Relaxed structures: Pm-3m SrTiO3(110) on I-42d CuBSe2(101)

4 cells of SrTiO3(110) on 3 of CuBSe2(101), with [1-12] along [1-3-1]; the film is strained by +1.4% and −0.4% in the plane and −0.1% along its normal. The learned potential PET-MAD placed the film on the substrate, for up to three pairs of terminations. DFT then relaxed up to 6 Å on each side of the interface, with the rest of the substrate held and the rest of the film rigid, and the same atoms of each slab alone.

The interface (24 B, 24 Cu, 84 O, 48 Se, 28 Sr and 28 Ti atoms), relaxed in r2SCAN+rVV10:
236
Lattice="7.91 5.4954 0 -7.91 5.4954 0 0 0 50.4" pbc="T T F"
Se -3.314 2.655 6.528
Se 1.959 2.655 6.528
Se -0.678 8.151 6.528
Cu 0.083 1.523 6.798
Cu -2.554 7.018 6.798
Cu 2.72 7.018 6.798
Cu -5.023 3.924 7.58
Cu 0.25 3.924 7.58
Cu 5.524 3.924 7.58
Se -4.029 6.006 8.13
Se 1.244 6.006 8.13
Se 6.517 6.006 8.13
B -2.696 2.156 8.429
B 2.577 2.156 8.429
B -0.06 7.652 8.429
Se -1.565 3.82 9.058
Se 3.709 3.82 9.058
Se 1.072 9.315 9.058
B 0.003 0.025 9.627
B -2.634 5.52 9.627
B 2.639 5.52 9.627
Se 1.303 1.599 9.994
Se -1.333 7.095 9.994
Se 3.94 7.095 9.994
Cu -0.002 3.41 10.783
Cu -2.639 8.906 10.783
Cu 2.634 8.906 10.783
Se -3.711 5.089 11.358
Se 1.562 5.089 11.358
Se 6.835 5.089 11.358
Cu -5.273 6.781 11.933
Cu 0 6.781 11.933
Cu 5.273 6.781 11.933
Se -1.318 3.092 12.725
Se 3.955 3.092 12.725
Se 1.318 8.588 12.725
B -2.637 4.666 13.09
B 2.637 4.666 13.09
B 0 10.161 13.09
Se 1.075 0.86 13.668
Se -1.562 6.356 13.668
Se 3.712 6.356 13.668
B 0 2.55 14.246
B -2.637 8.046 14.246
B 2.637 8.046 14.246
Se -3.955 4.124 14.611
Se 1.318 4.124 14.611
Se -1.318 9.619 14.611
Cu -5.273 5.931 15.403
Cu 0 5.931 15.403
Cu 5.273 5.931 15.403
Se -1.075 2.125 15.981
Se -3.712 7.621 15.981
Se 1.562 7.621 15.981
Cu -2.637 3.815 16.56
Cu 2.637 3.815 16.56
Cu 0 9.311 16.56
Se -6.592 5.622 17.352
Se -1.318 5.622 17.352
Se 3.955 5.622 17.352
B 0 1.7 17.716
B -2.637 7.196 17.716
B 2.637 7.196 17.716
Se -4.198 3.39 18.295
Se 1.075 3.39 18.295
Se -1.562 8.886 18.295
B -5.289 5.063 18.865
B -0.017 5.085 18.855
B 5.276 5.095 18.895
Se -1.325 1.188 19.232
Se -3.977 6.641 19.239
Se 1.315 6.648 19.238
Cu 2.701 2.996 20.022
Cu -2.689 2.963 20.078
Cu -0.042 8.425 20.098
Se -1.142 4.701 20.53
Se -6.352 4.634 20.585
Se 4.255 4.687 20.659
Cu 0.081 0.894 21.096
Cu 2.675 6.353 21.169
Cu -2.856 6.28 21.293
Se 1.316 2.744 21.934
Se -1.489 8.092 21.943
Se 3.948 8.118 22.047
B -0.058 4.301 22.218
B -5.273 4.197 22.347
B 5.4 4.412 22.445
B 0.194 7.664 22.792
Se 1.072 5.895 22.875
Se 6.578 6 22.917
Se -4.393 5.875 23.108
B 1.988 1.745 23.564
B -2.495 2.135 23.591
Se -1.393 3.93 23.672
Se 1.125 9.205 23.675
Se 4.195 3.925 23.968
O 1.49 1.747 24.796
O 5.022 7.343 24.888
O -2.601 6.738 25.344
O 1.46 6.733 25.514
Sr 7.26 5.643 26.121
Sr -0.611 5.694 26.188
Ti -2.564 8.234 26.174
O -0.667 8.482 26.243
Sr -4.587 5.697 26.338
Sr 3.434 5.692 26.288
Ti 1.422 8.251 26.319
O 3.282 8.647 26.44
O -0.665 2.827 26.451
Ti -2.576 2.911 26.464
Ti 1.398 2.909 26.475
O 3.255 2.996 26.472
O -2.566 4.519 27.442
O 1.277 4.508 27.432
O 5.375 4.533 27.509
O 1.204 10.091 27.451
O 5.186 7.18 27.744
O 1.356 1.701 27.771
O -2.652 7.252 27.885
O 1.322 7.328 27.989
Ti -6.551 5.605 29.021
O -4.618 5.622 29.009
O 3.281 5.631 29.02
Ti 5.344 5.607 29.026
Ti -2.56 5.726 29.032
O -0.654 5.698 29.047
Sr -0.668 8.457 28.982
Sr -0.625 2.908 29.13
Sr 3.341 2.907 29.099
Ti 1.375 5.722 29.061
O 7.244 5.746 29.093
Sr 3.34 8.416 29.117
O -2.614 4.246 30.34
O 1.311 4.223 30.327
O 5.285 4.236 30.342
O 1.313 9.699 30.311
O 5.248 7.013 30.448
O 1.35 1.493 30.458
O 1.354 6.926 30.545
O -2.649 6.972 30.499
Ti -2.622 2.911 31.791
O -0.645 2.911 31.791
Ti 1.333 2.911 31.791
O 3.31 2.911 31.791
Sr -4.6 5.658 31.791
Sr -0.645 5.658 31.791
Sr 3.31 5.658 31.791
Sr 7.265 5.658 31.791
Ti -2.622 8.406 31.791
O -0.645 8.406 31.791
Ti 1.333 8.406 31.791
O 3.31 8.406 31.791
O 1.333 1.537 33.168
O -2.622 4.284 33.168
O 1.333 4.284 33.168
O 5.287 4.284 33.168
O -2.622 7.032 33.168
O 1.333 7.032 33.168
O 5.287 7.032 33.168
O 1.333 9.78 33.168
Sr -0.645 2.911 34.546
Sr 3.31 2.911 34.546
Ti -6.577 5.658 34.546
O -4.6 5.658 34.546
Ti -2.622 5.658 34.546
O -0.645 5.658 34.546
Ti 1.333 5.658 34.546
O 3.31 5.658 34.546
Ti 5.287 5.658 34.546
O 7.265 5.658 34.546
Sr -0.645 8.406 34.546
Sr 3.31 8.406 34.546
O 1.333 1.537 35.923
O -2.622 4.284 35.923
O 1.333 4.284 35.923
O 5.287 4.284 35.923
O -2.622 7.032 35.923
O 1.333 7.032 35.923
O 5.287 7.032 35.923
O 1.333 9.78 35.923
Ti -2.622 2.911 37.301
O -0.645 2.911 37.301
Ti 1.333 2.911 37.301
O 3.31 2.911 37.301
Sr -4.6 5.658 37.301
Sr -0.645 5.658 37.301
Sr 3.31 5.658 37.301
Sr 7.265 5.658 37.301
Ti -2.622 8.406 37.301
O -0.645 8.406 37.301
Ti 1.333 8.406 37.301
O 3.31 8.406 37.301
O 1.333 1.537 38.679
O -2.622 4.284 38.679
O 1.333 4.284 38.679
O 5.287 4.284 38.679
O -2.622 7.032 38.679
O 1.333 7.032 38.679
O 5.287 7.032 38.679
O 1.333 9.78 38.679
Sr -0.641 2.883 40.017
Sr 3.314 2.883 40.017
Sr -0.641 8.379 40.017
Sr 3.314 8.379 40.017
Ti -6.57 5.602 40.068
Ti -2.615 5.602 40.068
Ti 1.34 5.602 40.068
Ti 5.295 5.602 40.068
O -4.601 5.669 40.057
O -0.646 5.669 40.057
O 3.309 5.669 40.057
O 7.264 5.669 40.057
O 1.333 1.735 41.267
O -2.622 7.23 41.267
O 1.333 7.23 41.267
O 5.288 7.23 41.267
O -2.622 4.495 41.575
O 1.333 4.495 41.575
O 5.288 4.495 41.575
O 1.333 9.99 41.575
Ti -2.617 2.664 42.812
Ti 1.338 2.664 42.812
Sr -4.597 5.613 42.789
Sr -0.642 5.613 42.789
Sr 3.313 5.613 42.789
Sr 7.268 5.613 42.789
Ti -2.617 8.16 42.812
Ti 1.338 8.16 42.812
O -0.644 3.064 42.909
O 3.311 3.064 42.909
O -0.644 8.56 42.909
O 3.311 8.56 42.909
O 1.335 1.268 43.854
O -2.62 6.764 43.854
O 1.335 6.764 43.854
O 5.29 6.764 43.854

The strained slab of Pm-3m SrTiO3(110) alone (84 O, 28 Sr and 28 Ti atoms), relaxed in r2SCAN+rVV10:
140
Lattice="7.91 5.4954 0 -7.91 5.4954 0 0 0 32" pbc="T T F"
O 1.332 1.331 6.713
O -2.623 6.827 6.713
O 1.332 6.827 6.713
O 5.287 6.827 6.713
O -0.643 3.098 7.68
O 3.312 3.097 7.68
Sr -4.603 5.664 7.738
Sr -0.648 5.664 7.738
Sr 3.307 5.664 7.738
Sr 7.262 5.664 7.737
O -0.643 8.593 7.681
O 3.312 8.592 7.68
Ti -2.624 2.72 7.766
Ti 1.33 2.72 7.766
Ti -2.624 8.216 7.766
Ti 1.331 8.216 7.766
O -2.619 4.557 8.932
O 1.336 4.557 8.932
O 5.291 4.557 8.932
O 1.336 10.052 8.932
O 1.335 1.79 9.317
O -2.62 7.286 9.317
O 1.335 7.286 9.317
O 5.29 7.286 9.316
Sr -0.653 2.915 10.532
Sr 3.302 2.916 10.531
Ti -6.607 5.627 10.468
Ti -2.653 5.627 10.468
Ti 1.303 5.627 10.468
Ti 5.258 5.627 10.468
O -4.59 5.702 10.48
O -0.635 5.702 10.48
O 3.32 5.702 10.48
O 7.274 5.702 10.48
Sr -0.653 8.411 10.531
Sr 3.302 8.411 10.532
O -2.619 4.248 11.784
O 1.336 4.248 11.784
O 5.291 4.248 11.784
O 1.336 9.743 11.784
O 1.338 1.502 11.933
O -2.617 6.997 11.933
O 1.338 6.997 11.933
O 5.293 6.997 11.933
Ti -2.622 2.906 13.235
O -0.645 2.906 13.235
Ti 1.333 2.906 13.235
O 3.31 2.907 13.235
Sr -4.6 5.654 13.235
Sr -0.645 5.654 13.235
Sr 3.31 5.654 13.235
Sr 7.265 5.654 13.235
Ti -2.622 8.402 13.235
O -0.645 8.402 13.235
Ti 1.333 8.402 13.235
O 3.31 8.402 13.235
O 1.333 1.533 14.613
O -2.622 4.28 14.613
O 1.333 4.28 14.613
O 5.288 4.28 14.613
O -2.622 7.028 14.613
O 1.333 7.028 14.613
O 5.288 7.028 14.613
O 1.333 9.776 14.613
Sr -0.645 2.906 15.99
Sr 3.31 2.907 15.99
Ti -6.577 5.654 15.99
O -4.6 5.654 15.99
Ti -2.622 5.654 15.99
O -0.645 5.654 15.99
Ti 1.333 5.654 15.99
O 3.31 5.654 15.99
Ti 5.288 5.654 15.99
O 7.265 5.654 15.99
Sr -0.645 8.402 15.99
Sr 3.31 8.402 15.99
O 1.333 1.533 17.368
O -2.622 4.28 17.368
O 1.333 4.28 17.368
O 5.288 4.28 17.368
O -2.622 7.028 17.368
O 1.333 7.028 17.368
O 5.288 7.028 17.368
O 1.333 9.776 17.368
Ti -2.622 2.906 18.745
O -0.645 2.906 18.745
Ti 1.333 2.906 18.745
O 3.31 2.907 18.745
Sr -4.6 5.654 18.745
Sr -0.645 5.654 18.745
Sr 3.31 5.654 18.745
Sr 7.265 5.654 18.745
Ti -2.622 8.402 18.745
O -0.645 8.402 18.745
Ti 1.333 8.402 18.745
O 3.31 8.402 18.745
O 1.333 1.533 20.123
O -2.622 4.28 20.123
O 1.333 4.28 20.123
O 5.288 4.28 20.123
O -2.622 7.028 20.123
O 1.333 7.028 20.123
O 5.288 7.028 20.123
O 1.333 9.776 20.123
Sr -0.641 2.879 21.461
Sr 3.314 2.879 21.461
Ti -6.57 5.598 21.513
Ti -2.615 5.598 21.513
Ti 1.34 5.598 21.513
Ti 5.295 5.598 21.513
O -4.601 5.665 21.501
O -0.646 5.665 21.501
O 3.309 5.665 21.501
O 7.264 5.665 21.501
Sr -0.641 8.374 21.461
Sr 3.314 8.374 21.461
O 1.333 1.73 22.711
O -2.622 7.226 22.711
O 1.333 7.226 22.711
O 5.288 7.226 22.711
O -2.622 4.49 23.019
O 1.333 4.49 23.019
O 5.288 4.49 23.019
O 1.333 9.986 23.019
Sr -4.596 5.608 24.234
Sr -0.641 5.608 24.234
Sr 3.313 5.609 24.234
Sr 7.268 5.609 24.234
Ti -2.617 2.66 24.256
Ti 1.338 2.66 24.256
Ti -2.617 8.155 24.256
Ti 1.338 8.155 24.256
O -0.644 3.06 24.354
O 3.311 3.06 24.354
O -0.644 8.556 24.354
O 3.311 8.556 24.354
O 1.335 1.264 25.298
O -2.619 6.759 25.298
O 1.336 6.76 25.298
O 5.29 6.76 25.298

The interface (24 B, 24 Cu, 84 O, 48 Se, 28 Sr and 28 Ti atoms), relaxed in r2SCAN+rVV10:
236
Lattice="7.91 5.4954 0 -7.91 5.4954 0 0 0 50.4" pbc="T T F"
Se -3.991 6.02 6.574
Se 1.282 6.02 6.574
Se 6.555 6.02 6.574
Se -1.547 3.812 7.272
Se 3.727 3.812 7.272
Se 1.09 9.307 7.272
B -2.347 1.992 7.458
B -4.984 7.487 7.458
B 0.29 7.487 7.458
B -2.644 5.412 7.992
B 2.629 5.412 7.992
B -0.008 10.907 7.992
Se 1.237 1.632 8.387
Se -1.399 7.128 8.387
Se 3.874 7.128 8.387
Cu -0.058 3.471 9.12
Cu -2.695 8.966 9.12
Cu 2.579 8.966 9.12
Se -3.705 5.069 9.746
Se 1.568 5.069 9.746
Se 6.841 5.069 9.746
Cu -5.27 6.785 10.279
Cu 0.004 6.785 10.279
Cu 5.277 6.785 10.279
Se -1.321 3.096 11.095
Se 3.953 3.096 11.095
Se 1.316 8.592 11.095
B -2.639 4.658 11.471
B 2.634 4.658 11.471
B -0.002 10.153 11.471
Se 1.075 0.86 12.038
Se -1.562 6.356 12.038
Se 3.712 6.356 12.038
B 0 2.55 12.617
B -2.637 8.046 12.617
B 2.637 8.046 12.617
Se -3.955 4.124 12.982
Se 1.318 4.124 12.982
Se -1.318 9.619 12.982
Cu -5.273 5.931 13.773
Cu 0 5.931 13.773
Cu 5.273 5.931 13.773
Se -1.075 2.125 14.352
Se -3.712 7.621 14.352
Se 1.562 7.621 14.352
Cu -2.637 3.815 14.93
Cu 2.637 3.815 14.93
Cu 0 9.311 14.93
Se -6.592 5.622 15.722
Se -1.318 5.622 15.722
Se 3.955 5.622 15.722
B 0 1.7 16.087
B -2.637 7.196 16.087
B 2.637 7.196 16.087
Se -4.198 3.39 16.665
Se 1.075 3.39 16.665
Se -1.562 8.886 16.665
B -5.273 5.08 17.244
B 0 5.08 17.244
B 5.273 5.08 17.244
Se -1.318 1.158 17.608
Se -3.955 6.654 17.608
Se 1.318 6.654 17.608
Cu -2.637 2.965 18.4
Cu 2.637 2.965 18.4
Cu 0 8.461 18.4
Se -6.33 4.647 18.995
Se -1.096 4.676 18.957
Se 4.198 4.679 18.962
Cu -0.066 0.774 19.583
Cu -2.713 6.309 19.594
Cu 2.589 6.324 19.603
Se 1.252 2.619 20.256
Se -1.363 8.132 20.284
Se 3.972 8.109 20.341
B -5.244 4.199 20.729
B -0.036 4.2 20.675
B 5.261 4.218 20.686
Se 1 5.902 21.32
Se -4.197 5.885 21.387
Se 6.39 5.852 21.404
B 2.516 2.082 21.79
B -0.111 7.606 21.822
B -2.615 2.124 21.871
Se 3.852 3.699 22.106
Se -1.387 3.774 22.182
Se 1.292 9.131 22.203
Cu 2.849 5.775 22.716
Cu -0.059 10.863 23.249
Cu -2.753 5.565 23.331
Se 1.588 1.689 23.546
Se -1.003 7.306 23.625
Cu 0.359 3.627 23.744
Se 4.484 7.172 23.713
Cu -2.511 8.99 23.874
Cu 2.538 8.42 24.022
O -3.365 4.851 25.091
O 0.231 10.257 25.143
O 4.527 4.546 25.218
O 0.526 4.762 25.263
O 2.408 8.645 26.001
Ti -3.381 3.424 26.178
Sr -5.457 5.91 26.213
Sr 2.507 5.944 26.177
Sr 6.344 6.033 26.229
O -1.504 3.129 26.316
Sr -1.416 5.952 26.329
Ti 0.407 8.888 26.278
Ti 0.574 3.351 26.411
O 2.474 3.162 26.494
Ti 4.458 3.302 26.501
O -1.477 8.572 26.578
O 0.473 1.58 27.39
O -3.497 7.021 27.383
O 0.609 7.1 27.448
O 4.361 7.134 27.443
O -3.543 4.387 27.751
O 0.603 9.901 27.796
O 0.454 4.386 27.894
O 4.446 4.408 27.917
Ti 0.497 0.539 28.979
O -5.443 6.014 29.038
Ti -3.481 6.022 28.988
O -1.489 5.998 28.983
Ti 0.505 6.049 29.001
O 6.424 6 28.975
Ti 4.435 6.059 28.999
Sr 2.482 8.734 29.017
Sr -1.525 3.277 29.054
Sr 2.457 3.299 29.136
O 2.473 5.961 29.071
Sr -1.444 8.81 29.117
O 0.482 1.95 30.288
O -3.456 7.44 30.288
O 0.488 7.444 30.311
O 4.455 7.444 30.312
O -3.455 4.675 30.424
O 0.472 10.185 30.441
O 0.485 4.701 30.484
O 4.466 4.704 30.49
Ti -3.463 3.279 31.763
O -1.486 3.279 31.763
Ti 0.492 3.279 31.763
O 2.469 3.279 31.763
Ti 4.447 3.279 31.763
Sr -5.441 6.027 31.763
Sr -1.486 6.027 31.763
Sr 2.469 6.027 31.763
Sr 6.424 6.027 31.763
O -1.486 8.775 31.763
Ti 0.492 8.775 31.763
O 2.469 8.775 31.763
O 0.492 1.905 33.14
O -3.463 4.653 33.14
O 0.492 4.653 33.14
O 4.447 4.653 33.14
O -3.463 7.401 33.14
O 0.492 7.401 33.14
O 4.447 7.401 33.14
O 0.492 10.149 33.14
Ti 0.492 0.532 34.518
Sr -1.486 3.279 34.518
Sr 2.469 3.279 34.518
O -5.441 6.027 34.518
Ti -3.463 6.027 34.518
O -1.486 6.027 34.518
Ti 0.492 6.027 34.518
O 2.469 6.027 34.518
Ti 4.447 6.027 34.518
O 6.424 6.027 34.518
Sr -1.486 8.775 34.518
Sr 2.469 8.775 34.518
O 0.492 1.905 35.895
O -3.463 4.653 35.895
O 0.492 4.653 35.895
O 4.447 4.653 35.895
O -3.463 7.401 35.895
O 0.492 7.401 35.895
O 4.447 7.401 35.895
O 0.492 10.149 35.895
Ti -3.463 3.279 37.273
O -1.486 3.279 37.273
Ti 0.492 3.279 37.273
O 2.469 3.279 37.273
Ti 4.447 3.279 37.273
Sr -5.441 6.027 37.273
Sr -1.486 6.027 37.273
Sr 2.469 6.027 37.273
Sr 6.424 6.027 37.273
O -1.486 8.775 37.273
Ti 0.492 8.775 37.273
O 2.469 8.775 37.273
O 0.492 1.905 38.65
O -3.463 4.653 38.65
O 0.492 4.653 38.65
O 4.447 4.653 38.65
O -3.463 7.401 38.65
O 0.492 7.401 38.65
O 4.447 7.401 38.65
O 0.492 10.149 38.65
Ti 0.499 0.588 40.04
Sr -1.482 3.307 39.988
Sr 2.473 3.307 39.988
O -5.442 6.016 40.029
O -1.487 6.016 40.029
O 2.468 6.016 40.029
O 6.423 6.016 40.029
Ti -3.456 6.083 40.04
Ti 0.499 6.083 40.04
Ti 4.454 6.083 40.04
Sr -1.482 8.802 39.988
Sr 2.473 8.802 39.988
O -3.463 4.455 41.238
O 0.492 4.455 41.238
O 4.447 4.455 41.238
O 0.492 9.951 41.238
O 0.492 1.695 41.547
O -3.463 7.191 41.547
O 0.492 7.191 41.547
O 4.447 7.191 41.547
Ti -3.458 3.526 42.784
Ti 0.497 3.526 42.784
Ti 4.452 3.526 42.784
Sr -5.437 6.073 42.761
Sr -1.482 6.073 42.761
Sr 2.472 6.073 42.761
Sr 6.427 6.073 42.761
Ti 0.497 9.021 42.784
O -1.485 3.126 42.881
O 2.47 3.126 42.881
O -1.485 8.621 42.881
O 2.47 8.621 42.881
O -3.46 4.922 43.826
O 0.495 4.922 43.826
O 4.45 4.922 43.826
O 0.495 10.417 43.826
